Relaxed structures: ZnO/Mg0.1875Cd0.25Zn0.5625O on ZnO(0001)

Each layer is strained to the substrate's lattice, and an alloy is one quasirandom cell.

Bulk Mg0.1875Cd0.25Zn0.5625O, strained in its (0001) plane (4 Cd, 3 Mg, 16 O and 9 Zn atoms), relaxed in r2SCAN+rVV10:
32
Lattice="6.456 0 0 -3.228 5.5911 0 0 0 11.011" pbc="T T T"
O 1.77 0.918 0.524
O 0.015 3.88 0.52
O 4.74 0.896 0.831
O 3.235 3.695 0.934
Zn -1.579 4.721 1.341
Cd 0.073 1.91 1.443
Zn 1.59 4.656 1.446
Mg 3.206 1.824 1.515
O -1.723 4.756 3.305
O 1.681 4.715 3.4
O 3.204 1.875 3.489
O -0.009 1.758 3.586
Mg 3.23 3.761 4.083
Zn 1.627 0.914 4.203
Zn 4.799 0.92 4.184
Cd -0.056 3.794 4.281
O 3.246 3.736 6.072
O 1.606 0.889 6.163
O 4.845 0.91 6.165
O -0.021 3.696 6.415
Zn 3.222 1.875 6.777
Zn 1.653 4.637 6.847
Zn 0.004 1.8 6.913
Zn -1.662 4.646 6.932
O 3.125 1.819 8.705
O 1.566 4.586 8.772
O 0.113 1.886 8.882
O -1.556 4.712 8.876
Zn 0.002 3.73 9.524
Mg 1.655 0.929 9.56
Cd 4.816 0.931 9.693
Cd 3.231 3.682 9.783

A superlattice of the two layers (6 Cd, 5 Mg, 48 O and 37 Zn atoms), relaxed in r2SCAN:
96
Lattice="6.456 0 0 -3.228 5.5911 0 0 0 32.1555" pbc="T T T"
O 3.259 3.726 0.526
O 1.645 0.902 0.628
O 4.848 0.905 0.606
O 0.024 3.71 0.885
Zn 0.014 1.796 1.311
Zn 3.252 1.876 1.262
Zn -1.639 4.648 1.344
Zn 1.69 4.652 1.325
O 3.253 1.862 3.237
O 0.023 1.831 3.28
O -1.607 4.652 3.301
O 1.661 4.652 3.287
Zn 1.649 0.93 3.926
Zn 4.856 0.925 3.926
Zn 0.03 3.71 3.89
Zn 3.253 3.705 3.957
O 1.645 0.929 5.89
O 4.863 0.928 5.89
O 0.026 3.72 5.868
O 3.253 3.717 5.914
Zn 0.026 1.862 6.53
Zn -1.579 4.654 6.534
Zn 1.632 4.653 6.538
Zn 3.254 1.853 6.557
O 0.012 1.872 8.497
O 3.24 1.867 8.518
O -1.598 4.667 8.501
O 1.622 4.667 8.503
Zn 3.24 3.739 9.143
Zn 1.62 0.938 9.155
Zn 4.86 0.938 9.156
Zn 0.012 3.733 9.156
O 1.605 0.948 11.121
O 4.844 0.949 11.121
O -0.005 3.744 11.122
O 3.224 3.748 11.105
Zn -0.004 1.883 11.783
Zn 3.224 1.887 11.751
Zn -1.625 4.674 11.768
Zn 1.614 4.674 11.766
O 3.218 1.891 13.711
O -1.64 4.666 13.731
O 1.616 4.667 13.728
O -0.011 1.885 13.755
Zn 1.618 0.942 14.362
Zn 4.816 0.941 14.367
Zn 3.213 3.734 14.416
Zn -0.011 3.762 14.374
O 1.721 0.903 16.309
O 4.706 0.903 16.315
O -0.015 3.873 16.331
O 3.207 3.701 16.396
Zn -1.655 4.688 17.007
Zn 1.619 4.69 17.022
Cd -0.013 1.87 17.118
Mg 3.211 1.855 17.068
O -1.764 4.742 18.971
O 1.705 4.741 18.992
O 3.205 1.889 19.066
O -0.026 1.768 19.269
Mg 3.205 3.751 19.718
Zn 1.632 0.923 19.797
Zn 4.775 0.927 19.81
Cd -0.037 3.827 19.862
O 3.223 3.726 21.701
O 1.598 0.89 21.774
O 4.823 0.906 21.797
O -0.032 3.7 22.014
Zn 3.202 1.868 22.401
Zn -0.006 1.805 22.499
Zn -1.672 4.646 22.521
Zn 1.635 4.636 22.465
O 3.093 1.807 24.332
O 1.545 4.579 24.396
O 0.093 1.882 24.489
O -1.575 4.71 24.481
Zn -0.025 3.723 25.125
Mg 1.622 0.919 25.169
Cd 4.797 0.928 25.292
Cd 3.219 3.676 25.382
O 1.762 0.914 27.147
O 0.007 3.877 27.147
O 4.732 0.896 27.453
O 3.235 3.693 27.555
Zn -1.583 4.717 27.96
Zn 1.59 4.652 28.045
Mg 3.199 1.825 28.116
Cd 0.065 1.906 28.054
O -1.712 4.754 29.938
O 1.701 4.711 30.009
O 3.213 1.877 30.091
O 0.003 1.761 30.212
Mg 3.241 3.754 30.685
Zn 1.645 0.92 30.811
Zn 4.804 0.916 30.772
Cd -0.032 3.8 30.89

A superlattice of the two layers (5 Cd, 4 Mg, 48 O and 39 Zn atoms), relaxed in r2SCAN:
96
Lattice="6.456 0 0 -3.228 5.5911 0 0 0 32.1555" pbc="T T T"
O 0.013 1.819 0.6
O 3.243 1.85 0.556
O -1.618 4.643 0.624
O 1.65 4.643 0.605
Zn 0.019 3.699 1.208
Zn 1.64 0.919 1.258
Zn 4.844 0.914 1.256
Zn 3.24 3.693 1.277
O 1.625 0.912 3.225
O 4.84 0.91 3.224
O 0.006 3.702 3.192
O 3.232 3.698 3.239
Zn 0.003 1.844 3.864
Zn 3.233 1.837 3.899
Zn -1.601 4.634 3.866
Zn 1.61 4.633 3.869
O -0.009 1.852 5.838
O -1.62 4.646 5.839
O 1.603 4.645 5.841
O 3.219 1.849 5.863
Zn 1.599 0.916 6.501
Zn 4.838 0.916 6.502
Zn -0.01 3.713 6.5
Zn 3.219 3.72 6.498
O 1.589 0.93 8.472
O 4.825 0.931 8.472
O -0.021 3.728 8.471
O 3.208 3.733 8.469
Zn -0.021 1.867 9.131
Zn 3.206 1.867 9.113
Zn -1.634 4.659 9.132
Zn 1.592 4.66 9.131
O -0.024 1.875 11.102
O 3.205 1.874 11.08
O -1.636 4.664 11.104
O 1.589 4.666 11.102
Zn 1.597 0.944 11.74
Zn 4.811 0.944 11.744
Zn -0.022 3.737 11.77
Zn 3.203 3.729 11.753
O 1.61 0.95 13.707
O 4.806 0.948 13.71
O -0.018 3.737 13.745
O 3.206 3.72 13.72
Zn -0.02 1.853 14.355
Zn 3.208 1.867 14.417
Zn -1.644 4.68 14.356
Zn 1.606 4.681 14.37
O -0.018 1.74 16.306
O -1.748 4.721 16.307
O 1.709 4.72 16.326
O 3.211 1.882 16.408
Zn 1.595 0.929 17.046
Mg 3.216 3.744 17.036
Zn 4.824 0.935 17.054
Cd -0.027 3.735 17.118
O 1.591 0.919 19.033
O 3.24 3.74 19.011
O 4.857 0.937 19.051
O -0.019 3.716 19.278
Zn 3.216 1.87 19.664
Zn 1.643 4.663 19.729
Zn 0.007 1.831 19.808
Zn -1.651 4.675 19.795
O 3.112 1.811 21.604
O 1.563 4.602 21.666
O 0.11 1.903 21.791
O -1.555 4.73 21.762
Zn -0.002 3.75 22.41
Mg 1.642 0.934 22.461
Cd 4.812 0.943 22.587
Cd 3.235 3.687 22.649
O 1.778 0.926 24.442
O 0.024 3.893 24.438
O 4.751 0.911 24.749
O 3.25 3.706 24.832
Zn -1.57 4.728 25.255
Zn 1.608 4.666 25.339
Mg 3.216 1.841 25.409
Cd 0.083 1.924 25.353
O -1.704 4.758 27.238
O 1.711 4.717 27.307
O 3.222 1.885 27.39
O 0.012 1.771 27.514
Mg 3.249 3.76 27.992
Zn 1.652 0.926 28.112
Zn 4.813 0.923 28.072
Cd -0.022 3.81 28.198
O 3.26 3.726 29.995
O 1.645 0.901 30.09
O 4.849 0.905 30.068
O 0.021 3.709 30.351
Zn 3.252 1.873 30.73
Zn 0.015 1.794 30.78
Zn -1.641 4.65 30.819
Zn 1.689 4.653 30.793
